Relaxed structures: R-3m Bi2Te2S(0001) on P-3m1 Ge2Sb2Te5(0001)

1 cell of Bi2Te2S(0001) on 1 of Ge2Sb2Te5(0001), with [11-20] along [11-20]; the film is strained by −0.4% and −0.4% in the plane and +0.0% along its normal. The learned potential PET-MAD placed the film on the substrate, for up to three pairs of terminations. DFT then relaxed up to 6 Å on each side of the interface, with the rest of the substrate held and the rest of the film rigid, and the same atoms of each slab alone.

The strained slab of R-3m Bi2Te2S(0001) alone (6 Bi, 3 S and 6 Te atoms), relaxed in r2SCAN+rVV10:
15
Lattice="4.2433 0 0 -2.1216 3.6748 0 0 0 40.96" pbc="T T F"
Te 2.121 1.266 6.758
Bi -0.001 0.042 8.539
S 0.001 2.49 10.292
Bi 2.121 1.262 12.023
Te -0.001 0.037 13.806
Te -0.001 2.487 16.966
Bi 2.121 1.262 18.749
S -0.001 0.037 20.482
Bi -0.001 2.487 22.216
Te 2.121 1.262 23.999
Te -0.001 0.037 27.159
Bi -0.001 2.487 28.942
S 2.126 1.265 30.672
Bi 0.005 0.043 32.422
Te 0.005 2.49 34.202
